Relaxed structures: P63/mmc Mg(0001) on Ia-3 Gd2O3(110)

20 cells of Mg(0001) on 2 of Gd2O3(110), with [10-10] along [001]; the film is strained by −1.5% and −3.5% in the plane and +1.2% along its normal. The learned potential PET-MAD placed the film on the substrate, for up to three pairs of terminations. DFT then relaxed up to 6 Å on each side of the interface, with the rest of the substrate held and the rest of the film rigid, and the same atoms of each slab alone.

The interface (Gd80Mg100O120), relaxed in r2SCAN+rVV10:
300
Lattice="6.1873 8.7502 0 -12.3746 8.7502 0 0 0 44.8" pbc="T T F"
O -7.148 9.618 7.246
O 2.133 9.618 7.246
Gd 1.771 5.185 7.317
O -3.78 8.121 7.285
O 5.501 8.121 7.285
Gd -1.323 13.935 7.317
O -5.309 5.198 7.364
O -8.402 13.948 7.364
O -0.416 5.6 7.476
Gd -1.784 7.336 7.516
Gd -7.927 11.725 7.512
Gd 1.354 11.725 7.512
O -3.51 14.35 7.476
Gd -4.878 16.086 7.516
O 2.098 3.131 7.589
O -0.996 11.882 7.589
O -2.712 3.303 7.651
Gd -4.987 9.948 7.668
Gd 4.294 9.948 7.668
O -5.806 12.053 7.651
O -10.045 8.646 8.844
O -0.764 8.646 8.844
Gd -4.83 6.703 8.864
Gd 4.451 6.703 8.864
O -7.197 6.516 8.986
O 2.084 6.516 8.986
O -0.491 2.303 9.137
Gd -1.507 4.33 9.101
O -3.585 11.053 9.137
Gd -4.601 13.081 9.101
Gd -7.763 8.736 9.165
Gd 1.518 8.736 9.165
O -2.595 6.398 9.273
O -5.688 15.149 9.273
Gd -10.669 10.774 9.445
Gd -1.388 10.774 9.445
O -5.512 8.861 9.511
O 3.769 8.861 9.511
O -8.318 10.929 9.512
O 0.962 10.929 9.512
O -2.601 3.291 10.909
O -5.173 5.671 10.886
Gd -1.333 7.495 10.868
O -5.694 12.041 10.909
O -8.266 14.421 10.886
Gd -4.427 16.245 10.868
O -0.475 5.331 10.997
O -3.569 14.081 10.997
Gd -1.362 1.392 11.074
O 2.074 3.515 11.145
Gd -7.538 5.739 11.083
Gd 1.743 5.739 11.083
Gd -4.455 10.142 11.074
O -1.02 12.266 11.145
O -8.447 7.917 11.23
O 0.834 7.917 11.23
O -11.51 9.545 11.246
O -2.229 9.545 11.246
Gd -4.825 3.442 11.305
Gd -7.919 12.193 11.305
O -5.331 8.743 12.594
O 3.95 8.743 12.594
Gd -1.741 4.512 12.676
O -2.355 6.801 12.689
Gd -4.835 13.262 12.676
O -5.448 15.552 12.689
O -8.542 10.623 12.819
O 0.739 10.623 12.819
Gd 1.547 2.188 12.914
Gd -4.641 6.563 12.914
Gd 4.641 6.563 12.914
Gd -1.547 10.938 12.914
O -0.739 2.502 13.008
O -3.833 11.252 13.008
O -6.926 6.324 13.139
O 2.355 6.324 13.139
O -3.95 4.383 13.233
Gd -7.54 8.613 13.151
Gd 1.741 8.613 13.151
O -7.043 13.133 13.233
Gd -1.353 0.957 14.571
O 2.238 3.554 14.642
Gd -4.447 9.707 14.571
O -0.856 12.304 14.642
O -0.856 5.189 14.655
O -11.365 9.626 14.736
O -2.084 9.626 14.736
O -3.95 13.939 14.655
Gd -1.741 7.382 14.808
Gd -7.928 11.757 14.808
Gd 1.353 11.757 14.808
Gd -4.835 16.132 14.808
O -8.792 7.807 14.88
O 0.489 7.807 14.88
Gd -7.928 5.606 15.046
Gd 1.353 5.606 15.046
O -4.104 7.485 14.961
O 5.177 7.485 14.961
O -6.676 9.857 14.974
O 2.605 9.857 14.974
O -3.833 4.3 16.383
O -6.926 13.05 16.383
O -1.01 2.14 16.478
Gd 1.353 2.325 16.465
O -4.104 10.891 16.478
Gd -1.741 11.075 16.465
O -6.676 6.7 16.608
O 2.605 6.7 16.608
Gd -1.547 4.375 16.703
Gd -7.734 8.75 16.703
Gd 1.547 8.75 16.703
Gd -4.641 13.125 16.703
O -8.792 10.8 16.797
O 0.489 10.8 16.797
Gd -4.447 6.426 16.94
O -2.084 6.61 16.928
Gd -7.54 15.176 16.94
O -5.177 15.36 16.928
O 0.739 4.45 17.022
O -2.355 13.201 17.022
Gd -4.447 3.144 18.36
O -8.792 7.643 18.431
O 0.489 7.643 18.431
O -11.364 10.015 18.444
O -2.083 10.015 18.444
Gd -7.54 11.894 18.36
O -6.676 9.694 18.525
O 2.605 9.693 18.525
Gd -1.353 1.368 18.597
Gd -7.54 5.743 18.597
Gd 1.741 5.743 18.597
Gd -4.447 10.118 18.597
O -4.104 7.875 18.669
O 5.177 7.875 18.669
O -2.238 3.562 18.75
O -5.331 5.196 18.763
Gd -11.022 7.794 18.835
Gd -1.741 7.794 18.835
O -5.331 12.312 18.75
O -8.425 13.946 18.763
O 0.886 4.362 20.181
Gd 1.352 8.889 20.245
O 0.731 11.178 20.237
O -2.253 13.141 20.177
Gd -7.955 8.897 20.266
O -8.519 11.191 20.32
O -2.336 6.247 20.388
O -5.456 14.981 20.415
Gd -4.637 6.567 20.476
Gd -10.803 10.92 20.491
Gd -1.548 10.957 20.457
Gd -7.73 15.286 20.503
O -6.919 6.899 20.586
O 2.36 6.879 20.59
O -0.723 1.954 20.703
Gd -1.317 4.238 20.7
O -3.831 10.71 20.702
Gd -4.45 12.979 20.727
O -10.165 8.726 20.795
O -0.851 8.784 20.797
Gd 1.769 5.333 22.173
Gd -7.508 5.362 22.167
O -3.931 7.918 22.197
O 2.216 9.59 22.221
O -5.165 5.288 22.282
O 5.309 7.895 22.28
O -7.089 9.565 22.272
Gd 1.38 11.819 22.324
O -8.289 13.997 22.349
O -2.566 3.464 22.45
Gd -1.718 7.391 22.352
O -0.475 5.469 22.536
Gd -7.955 11.74 22.526
O -0.996 11.889 22.489
O -5.682 12.164 22.52
Gd -4.856 16.079 22.468
O 2.072 3.089 22.561
Gd -4.863 9.948 22.591
Gd 4.426 9.978 22.587
O -3.569 14.188 22.591
O -9.975 8.724 23.744
O 2.061 6.621 24.024
Gd -4.765 6.748 24.028
O -0.799 8.713 24.004
O -7.088 6.483 24.084
Gd 4.41 6.76 24.066
O -0.579 2.304 24.183
Gd -1.508 4.426 24.196
O -3.566 10.962 24.151
Gd -4.556 13.076 24.222
O -2.542 6.424 24.256
Gd -7.756 8.676 24.254
Gd 1.566 8.837 24.277
Gd -10.686 10.657 24.4
Gd -1.319 10.829 24.386
O 0.981 11.044 24.356
O -5.796 14.939 24.418
O -5.418 8.835 24.512
O 3.804 8.904 24.532
O -8.408 10.859 24.619
Mg -1.607 7.64 25.569
Mg -1.504 1.463 25.785
Mg 1.477 5.977 25.849
Mg -4.258 9.92 25.761
Mg -7.178 5.593 25.9
Mg 1.511 11.926 26.023
Mg -5.703 15.128 26.482
Mg -8.447 10.723 26.697
Mg -8.417 13.663 27.322
Mg 1.135 3.434 27.391
Mg -4.387 5.86 27.378
Mg -9.104 7.533 27.389
Mg -3.224 13.149 27.413
Mg -1.269 5.304 27.537
Mg 3.88 7.889 27.473
Mg -6.241 8.481 27.465
Mg -11.601 9.231 27.518
Mg -5.862 11.917 27.451
Mg 0.7 8.431 27.59
Mg -0.985 11.061 27.591
Mg -2.771 8.463 28.422
Mg 2.879 11.018 28.61
Mg 0.396 12.803 29.815
Mg 2.115 5.065 29.878
Mg -8.264 5.853 29.934
Mg -5.177 10.154 29.926
Mg -7.754 11.966 29.892
Mg -0.629 3.622 29.991
Mg -3.046 5.357 30.038
Mg -8.02 8.916 29.995
Mg 5.191 9.375 30.011
Mg -10.492 10.662 30
Mg -4.943 13.308 30.012
Mg -7.412 15.05 29.952
Mg -4.635 16.324 29.971
Mg -0.386 6.803 30.058
Mg -5.47 7.137 30.055
Mg 2.443 8.102 30.112
Mg -0.033 9.82 30.131
Mg -2.505 11.52 30.057
Mg -1.622 2.237 32.598
Mg 1.162 3.549 32.598
Mg -4.097 3.987 32.598
Mg -1.313 5.3 32.598
Mg -6.572 5.737 32.598
Mg 1.472 6.612 32.598
Mg -3.788 7.05 32.598
Mg -9.047 7.487 32.598
Mg 4.256 7.925 32.598
Mg -1.003 8.362 32.598
Mg -6.263 8.8 32.598
Mg -11.522 9.237 32.598
Mg 1.781 9.675 32.598
Mg -3.478 10.112 32.598
Mg -8.738 10.55 32.598
Mg -0.694 11.425 32.598
Mg -5.953 11.862 32.598
Mg -3.169 13.175 32.598
Mg -8.428 13.612 32.598
Mg -5.644 14.925 32.598
Mg -0.607 3.669 35.222
Mg 2.178 4.981 35.222
Mg -3.082 5.419 35.222
Mg -0.297 6.731 35.222
Mg -5.556 7.169 35.222
Mg 2.487 8.044 35.222
Mg -2.772 8.481 35.222
Mg -8.031 8.919 35.222
Mg 5.271 9.356 35.222
Mg 0.012 9.794 35.222
Mg -5.247 10.231 35.222
Mg -10.506 10.669 35.222
Mg 2.796 11.106 35.222
Mg -2.463 11.544 35.222
Mg -7.722 11.981 35.222
Mg 0.321 12.856 35.222
Mg -4.938 13.294 35.222
Mg -2.153 14.606 35.222
Mg -7.413 15.044 35.222
Mg -4.628 16.356 35.222
Mg -1.621 2.237 37.868
Mg 1.163 3.55 37.868
Mg -4.096 3.987 37.868
Mg -1.312 5.3 37.868
Mg -6.571 5.737 37.868
Mg 1.473 6.612 37.868
Mg -3.787 7.05 37.868
Mg -9.046 7.487 37.868
Mg 4.257 7.925 37.868
Mg -1.002 8.362 37.868
Mg -6.262 8.8 37.868
Mg -11.521 9.237 37.868
Mg 1.782 9.675 37.868
Mg -3.477 10.112 37.868
Mg -8.737 10.55 37.868
Mg -0.693 11.425 37.868
Mg -5.952 11.862 37.868
Mg -3.168 13.175 37.868
Mg -8.427 13.612 37.868
Mg -5.643 14.925 37.868

The strained slab of P63/mmc Mg(0001) alone (Mg100), relaxed in r2SCAN+rVV10:
100
Lattice="6.1873 8.7502 0 -12.3746 8.7502 0 0 0 24" pbc="T T F"
Mg -1.613 2.27 6.739
Mg 1.173 3.582 6.738
Mg -4.087 4.02 6.741
Mg -1.3 5.334 6.737
Mg -6.561 5.771 6.737
Mg 1.483 6.645 6.742
Mg -3.775 7.081 6.741
Mg -9.033 7.522 6.737
Mg 4.267 7.959 6.738
Mg -0.989 8.394 6.736
Mg -6.251 8.834 6.744
Mg -11.51 9.271 6.742
Mg 1.794 9.707 6.734
Mg -3.468 10.148 6.736
Mg -8.727 10.58 6.733
Mg -0.681 11.457 6.742
Mg -5.941 11.893 6.739
Mg -3.157 13.211 6.736
Mg -8.416 13.645 6.734
Mg -5.633 14.958 6.734
Mg -0.6 3.697 9.384
Mg 2.183 5.013 9.38
Mg -3.074 5.446 9.381
Mg -0.293 6.762 9.386
Mg -5.55 7.198 9.38
Mg 2.492 8.075 9.38
Mg -2.766 8.512 9.377
Mg -8.026 8.948 9.382
Mg 5.278 9.386 9.384
Mg 0.017 9.825 9.383
Mg -5.241 10.262 9.391
Mg -10.499 10.7 9.383
Mg 2.803 11.135 9.383
Mg -2.458 11.575 9.38
Mg -7.717 12.01 9.377
Mg 0.327 12.888 9.386
Mg -4.934 13.323 9.379
Mg -2.148 14.637 9.384
Mg -7.41 15.074 9.383
Mg -4.623 16.385 9.381
Mg -1.611 2.269 11.997
Mg 1.174 3.581 11.997
Mg -4.086 4.019 11.997
Mg -1.301 5.331 11.997
Mg -6.561 5.769 11.997
Mg 1.483 6.644 11.997
Mg -3.776 7.081 11.997
Mg -9.036 7.519 11.997
Mg 4.267 7.956 11.997
Mg -0.992 8.394 11.997
Mg -6.251 8.831 11.997
Mg -11.511 9.269 11.997
Mg 1.792 9.706 11.997
Mg -3.467 10.144 11.997
Mg -8.726 10.581 11.997
Mg -0.683 11.456 11.997
Mg -5.942 11.894 11.997
Mg -3.158 13.206 11.997
Mg -8.417 13.644 11.997
Mg -5.633 14.956 11.997
Mg -0.595 3.7 14.621
Mg 2.189 5.013 14.621
Mg -3.07 5.45 14.621
Mg -0.286 6.763 14.621
Mg -5.545 7.2 14.621
Mg 2.498 8.075 14.621
Mg -2.761 8.513 14.621
Mg -8.02 8.95 14.621
Mg 5.283 9.388 14.621
Mg 0.023 9.825 14.621
Mg -5.236 10.263 14.621
Mg -10.495 10.7 14.621
Mg 2.808 11.138 14.621
Mg -2.452 11.575 14.621
Mg -7.711 12.013 14.621
Mg 0.333 12.888 14.621
Mg -4.926 13.325 14.621
Mg -2.142 14.638 14.621
Mg -7.401 15.075 14.621
Mg -4.617 16.388 14.621
Mg -1.61 2.269 17.267
Mg 1.174 3.581 17.267
Mg -4.085 4.019 17.267
Mg -1.301 5.331 17.267
Mg -6.56 5.769 17.267
Mg 1.484 6.644 17.267
Mg -3.775 7.081 17.267
Mg -9.035 7.519 17.267
Mg 4.268 7.956 17.267
Mg -0.991 8.394 17.267
Mg -6.25 8.831 17.267
Mg -11.51 9.269 17.267
Mg 1.793 9.706 17.267
Mg -3.466 10.144 17.267
Mg -8.725 10.582 17.267
Mg -0.682 11.457 17.267
Mg -5.941 11.894 17.267
Mg -3.157 13.207 17.267
Mg -8.416 13.644 17.267
Mg -5.632 14.957 17.267

The interface (Gd80Mg100O120), relaxed in r2SCAN+rVV10:
300
Lattice="6.1873 8.7502 0 -12.3746 8.7502 0 0 0 44.8" pbc="T T F"
O 0.876 4.303 7.098
O -2.218 13.053 7.098
O -8.52 11.083 7.164
O 0.761 11.083 7.164
O -2.565 5.975 7.329
Gd -8.03 8.959 7.297
Gd 1.25 8.959 7.297
O -5.659 14.725 7.329
O -6.801 7.079 7.377
O 2.48 7.079 7.377
Gd 1.564 2.264 7.472
Gd -4.621 6.597 7.487
Gd 4.66 6.597 7.487
Gd -1.53 11.014 7.472
Gd -1.237 4.229 7.634
Gd -4.33 12.979 7.634
O -0.645 2.017 7.669
O -10.089 8.773 7.699
O -0.808 8.773 7.699
O -3.738 10.767 7.669
Gd -7.53 5.41 8.791
Gd 1.751 5.41 8.791
O -3.969 7.934 9.005
O 5.312 7.934 9.005
O -5.194 5.288 9.069
Gd -1.749 7.345 9.082
O -7.052 9.601 9.08
O 2.229 9.601 9.08
O -8.288 14.038 9.069
Gd -4.843 16.096 9.082
Gd -7.906 11.785 9.173
Gd 1.375 11.785 9.173
O -2.598 3.417 9.303
O -0.466 5.474 9.317
O -5.691 12.168 9.303
O -3.559 14.224 9.317
Gd -1.718 1.28 9.404
O 2.132 3.162 9.372
Gd -4.812 10.03 9.404
O -0.961 11.912 9.372
O -10.02 8.64 10.716
O -0.739 8.64 10.716
O -7.184 6.539 10.796
O 2.097 6.539 10.796
Gd -4.848 6.729 10.842
Gd 4.433 6.729 10.842
O -0.471 2.337 10.974
O -3.565 11.087 10.974
Gd -1.538 4.38 11.055
O -2.618 6.421 11.115
Gd -7.742 8.751 11.067
Gd 1.539 8.751 11.067
Gd -4.632 13.13 11.055
O -5.712 15.171 11.115
Gd -10.624 10.786 11.281
Gd -1.343 10.786 11.281
O -8.28 10.966 11.29
O 1.001 10.966 11.29
O -5.444 8.827 11.373
O 3.837 8.827 11.373
O -2.605 3.268 12.727
O -5.177 5.64 12.739
Gd -10.634 7.519 12.655
Gd -1.353 7.519 12.655
O -5.699 12.018 12.727
O -8.271 14.39 12.739
O -0.489 5.318 12.821
O -3.582 14.069 12.821
Gd -1.353 1.368 12.893
Gd -7.54 5.743 12.893
Gd 1.741 5.743 12.893
Gd -4.447 10.118 12.893
O 2.083 3.5 12.964
O -8.425 7.937 13.046
O 0.856 7.937 13.046
O -1.01 12.25 12.964
Gd -4.835 3.418 13.13
O -11.519 9.571 13.059
O -2.238 9.571 13.059
Gd -7.928 12.169 13.13
Gd -1.741 4.512 14.55
O -5.331 8.743 14.468
O 3.95 8.743 14.468
Gd -4.835 13.262 14.55
O -2.355 6.801 14.562
O -5.448 15.552 14.562
O -8.542 10.623 14.693
O 0.739 10.623 14.693
Gd 1.547 2.188 14.787
Gd -4.641 6.563 14.787
Gd 4.641 6.563 14.787
Gd -1.547 10.938 14.787
O -0.739 2.502 14.882
O -3.833 11.252 14.882
O -6.926 6.324 15.012
O 2.355 6.324 15.012
Gd -7.54 8.613 15.025
Gd 1.741 8.613 15.025
O -3.95 4.383 15.107
O -7.043 13.133 15.107
Gd -1.353 0.957 16.444
Gd -4.447 9.707 16.444
O 2.238 3.554 16.516
O -0.856 5.189 16.528
O -0.856 12.304 16.516
O -3.95 13.939 16.528
O -11.365 9.626 16.61
O -2.084 9.626 16.61
Gd -1.741 7.382 16.682
Gd -7.928 11.757 16.682
Gd 1.353 11.757 16.682
Gd -4.835 16.132 16.682
O -4.104 7.485 16.835
O 5.177 7.485 16.835
O -8.792 7.807 16.753
O 0.489 7.807 16.753
O -6.676 9.857 16.848
O 2.605 9.857 16.848
Gd -7.928 5.606 16.919
Gd 1.353 5.606 16.919
Gd 1.353 2.325 18.339
O -3.833 4.3 18.257
Gd -1.741 11.075 18.339
O -6.926 13.05 18.257
O -1.01 2.14 18.351
O -4.104 10.891 18.351
O -6.676 6.7 18.482
O 2.605 6.7 18.482
Gd -1.547 4.375 18.576
Gd -7.734 8.75 18.576
Gd 1.547 8.75 18.576
Gd -4.641 13.125 18.576
O -8.792 10.8 18.671
O 0.489 10.8 18.671
Gd -4.447 6.426 18.814
O -2.084 6.61 18.801
Gd -7.54 15.176 18.814
O -5.177 15.36 18.801
O 0.739 4.45 18.895
O -2.355 13.201 18.895
Gd -4.436 3.156 20.235
Gd -7.531 11.895 20.211
O 0.459 7.617 20.283
O -8.775 7.662 20.319
O -2.084 9.964 20.323
O -11.362 10.058 20.334
O -6.667 9.69 20.393
O 2.616 9.704 20.374
Gd -1.351 1.417 20.493
Gd 1.733 5.737 20.464
Gd -7.506 5.752 20.461
O 5.191 7.916 20.508
Gd -4.438 10.089 20.463
O -5.319 5.201 20.643
O -4.097 7.84 20.567
O -5.336 12.312 20.591
O -8.414 13.95 20.631
O -2.211 3.589 20.694
Gd -1.772 7.744 20.746
Gd -11.01 7.84 20.66
O -2.198 13.119 22.044
O 0.871 4.39 22.119
Gd -7.88 8.9 22.141
Gd 1.34 8.868 22.082
O -8.497 11.177 22.126
O 0.669 11.151 22.085
O -5.43 15.088 22.24
Gd 4.641 6.611 22.322
O -2.341 6.205 22.4
O 2.368 6.877 22.407
Gd -1.586 10.903 22.388
Gd -10.795 10.972 22.386
Gd -4.649 6.545 22.48
O -6.923 6.882 22.459
Gd -4.431 13.032 22.517
O -3.861 10.753 22.559
O -0.706 1.932 22.665
O -10.1 8.791 22.68
Gd -1.363 4.204 22.808
O -0.863 8.714 22.77
O -3.839 8.093 23.869
O 2.345 9.607 23.869
Gd 1.808 5.348 23.986
Gd -1.4 14.075 23.963
O -6.976 9.625 24.14
O -8.243 14.051 24.094
O -5.262 5.137 24.197
O 5.379 7.832 24.16
Gd 1.291 11.616 24.194
Gd -7.823 11.86 24.169
O -5.592 12.221 24.23
Gd -4.781 16.215 24.153
O 2.223 3.144 24.341
Gd -1.777 7.393 24.264
O -3.644 14.323 24.305
Gd 4.369 9.865 24.424
Gd -4.803 9.983 24.446
O -1.082 11.857 24.386
O -2.65 3.301 24.485
O -0.401 5.532 24.481
Mg -7.598 15.258 25.59
Mg -4.701 13.315 25.695
Mg -7.67 9.031 25.956
Mg -5.188 5.401 26.212
Mg -10.355 11.291 26.203
Mg -1.688 11.915 26.296
Mg -0.249 4.855 26.414
Mg -2.783 3.38 26.6
Mg -8.011 6.257 27.354
Mg -10.394 8.32 27.398
Mg 3.185 8.693 27.448
Mg -2.192 9.262 27.437
Mg -0.443 1.565 27.503
Mg 2.642 5.501 27.542
Mg 0.331 7.635 27.458
Mg -5.118 8.114 27.508
Mg 0.788 10.709 27.526
Mg -2.601 6.31 27.577
Mg -4.582 11.106 27.639
Mg -7.649 11.754 27.555
Mg -6.057 14.427 28.354
Mg 0.779 2.943 29.946
Mg -1.727 4.592 29.906
Mg -9.176 9.948 29.866
Mg -2.094 1.584 30.04
Mg -4.517 3.38 30.049
Mg -7.016 5.072 30
Mg -9.577 6.839 30.01
Mg 3.873 7.192 30.03
Mg -6.796 8.155 30
Mg -12.007 8.572 30.003
Mg 1.349 9.014 30.044
Mg -1.16 10.809 29.954
Mg -3.637 12.623 30.037
Mg 1.016 5.96 30.074
Mg -4.289 6.396 30.06
Mg -1.455 7.702 30.09
Mg -3.926 9.456 30.098
Mg -8.792 12.98 30.129
Mg -6.339 11.264 30.158
Mg -0.295 1.472 32.64
Mg -2.77 3.222 32.64
Mg 0.014 4.535 32.64
Mg -5.245 4.972 32.64
Mg 2.798 5.847 32.64
Mg -2.461 6.285 32.64
Mg -7.72 6.722 32.64
Mg 0.323 7.597 32.64
Mg -4.936 8.034 32.64
Mg -10.195 8.472 32.64
Mg 3.108 8.91 32.64
Mg -2.152 9.347 32.64
Mg -7.411 9.785 32.64
Mg 0.633 10.66 32.64
Mg -4.627 11.097 32.64
Mg -9.886 11.535 32.64
Mg -1.842 12.41 32.64
Mg -7.101 12.847 32.64
Mg -4.317 14.16 32.64
Mg -6.792 15.91 32.64
Mg -2.064 1.591 35.263
Mg 0.72 2.904 35.263
Mg -4.539 3.341 35.263
Mg -1.755 4.654 35.263
Mg -7.014 5.091 35.263
Mg 1.03 5.966 35.263
Mg -4.23 6.404 35.263
Mg -9.489 6.841 35.263
Mg 3.814 7.279 35.263
Mg -1.445 7.716 35.263
Mg -6.705 8.154 35.263
Mg -11.964 8.591 35.263
Mg 1.339 9.029 35.263
Mg -3.92 9.466 35.263
Mg -9.18 9.904 35.263
Mg -1.136 10.779 35.263
Mg -6.395 11.216 35.263
Mg -3.611 12.529 35.263
Mg -8.87 12.966 35.263
Mg -6.086 14.279 35.263
Mg -0.294 1.472 37.91
Mg -2.769 3.222 37.91
Mg 0.015 4.535 37.91
Mg -5.244 4.972 37.91
Mg 2.799 5.847 37.91
Mg -2.46 6.285 37.91
Mg -7.719 6.722 37.91
Mg 0.324 7.597 37.91
Mg -4.935 8.035 37.91
Mg -10.194 8.472 37.91
Mg 3.109 8.91 37.91
Mg -2.151 9.347 37.91
Mg -7.41 9.785 37.91
Mg 0.634 10.66 37.91
Mg -4.626 11.097 37.91
Mg -9.885 11.535 37.91
Mg -1.841 12.41 37.91
Mg -7.1 12.847 37.91
Mg -4.316 14.16 37.91
Mg -6.791 15.91 37.91
